Relaxed structures: Mo(110) on CaF2(111) (fluorite structure)

The metal film is strained to fit the substrate, and the learned potential PET-MAD placed it. DFT then relaxed the substrate's upper half and the film's two nearest planes, with the rest of the film rigid.

The substrate's slab alone (18 Ca and 36 F atoms), relaxed in r2SCAN+rVV10:
54
Lattice="5.7447 3.3167 0 -5.7447 9.9501 0 0 0 28.0033" pbc="T T F"
F 0.005 2.212 5.5
F -1.91 5.528 5.5
F 1.919 5.528 5.5
F -3.825 8.845 5.5
F 0.004 8.845 5.5
F -1.91 12.162 5.5
Ca 0.001 4.42 6.313
Ca 3.831 4.42 6.313
Ca -1.914 7.737 6.313
Ca 1.916 7.737 6.313
Ca -3.829 11.054 6.313
Ca 0.001 11.054 6.313
F -1.913 3.316 7.116
F 1.917 3.316 7.116
F -3.827 6.633 7.116
F 0.002 6.633 7.116
F -5.742 9.95 7.116
F -1.912 9.95 7.116
F 1.915 1.105 8.659
F 0.001 4.422 8.659
F 3.83 4.422 8.659
F -1.914 7.739 8.659
F 1.915 7.739 8.659
F 0.001 11.056 8.659
Ca 0 0 9.454
Ca -1.915 3.317 9.454
Ca 1.915 3.317 9.454
Ca -3.83 6.633 9.454
Ca 0 6.633 9.454
Ca -1.915 9.95 9.454
F 0 2.211 10.252
F 3.83 2.211 10.252
F -1.915 5.528 10.252
F 1.915 5.528 10.252
F -3.83 8.845 10.252
F 0 8.845 10.252
F 1.913 3.314 11.797
F -0.002 6.631 11.797
F 3.828 6.631 11.797
F -1.917 9.947 11.797
F 1.913 9.947 11.797
F -0.002 13.264 11.797
Ca -0.004 2.21 12.597
Ca 3.825 2.21 12.597
Ca -1.919 5.526 12.597
Ca 1.91 5.526 12.597
Ca -3.834 8.843 12.597
Ca -0.005 8.843 12.597
F 1.911 1.103 13.413
F -0.004 4.42 13.413
F 3.826 4.42 13.413
F -1.919 7.736 13.413
F 1.911 7.736 13.413
F -0.004 11.053 13.413

The strained film alone (44 Mo atoms), relaxed in r2SCAN+rVV10:
44
Lattice="5.7447 3.3167 0 -5.7447 9.9501 0 0 0 28.0033" pbc="T T F"
Mo 0.677 2.537 15.711
Mo -1.934 3.442 15.711
Mo 4.855 3.743 15.711
Mo 2.244 4.648 15.711
Mo -0.367 5.552 15.711
Mo -2.978 6.457 15.711
Mo 1.2 7.663 15.711
Mo -1.412 8.568 15.711
Mo -4.023 9.472 15.711
Mo 0.155 10.678 15.711
Mo -2.456 11.583 15.711
Mo 1.201 1.029 17.87
Mo 2.768 3.14 17.87
Mo 0.157 4.044 17.87
Mo -2.454 4.949 17.87
Mo 4.335 5.251 17.87
Mo 1.724 6.155 17.87
Mo -0.888 7.06 17.87
Mo -3.499 7.964 17.87
Mo 0.679 9.17 17.87
Mo -1.932 10.075 17.87
Mo -0.365 12.185 17.87
Mo 0.676 2.535 20.122
Mo -1.935 3.44 20.122
Mo 4.854 3.741 20.122
Mo 2.243 4.646 20.122
Mo -0.368 5.55 20.122
Mo -2.979 6.455 20.122
Mo 1.198 7.661 20.122
Mo -1.413 8.565 20.122
Mo -4.024 9.47 20.122
Mo 0.154 10.676 20.122
Mo -2.457 11.581 20.122
Mo 1.198 1.027 22.345
Mo 2.765 3.138 22.345
Mo 0.154 4.043 22.345
Mo -2.457 4.947 22.345
Mo 4.332 5.249 22.345
Mo 1.721 6.153 22.345
Mo -0.891 7.058 22.345
Mo -3.502 7.962 22.345
Mo 0.676 9.168 22.345
Mo -1.935 10.073 22.345
Mo -0.368 12.184 22.345
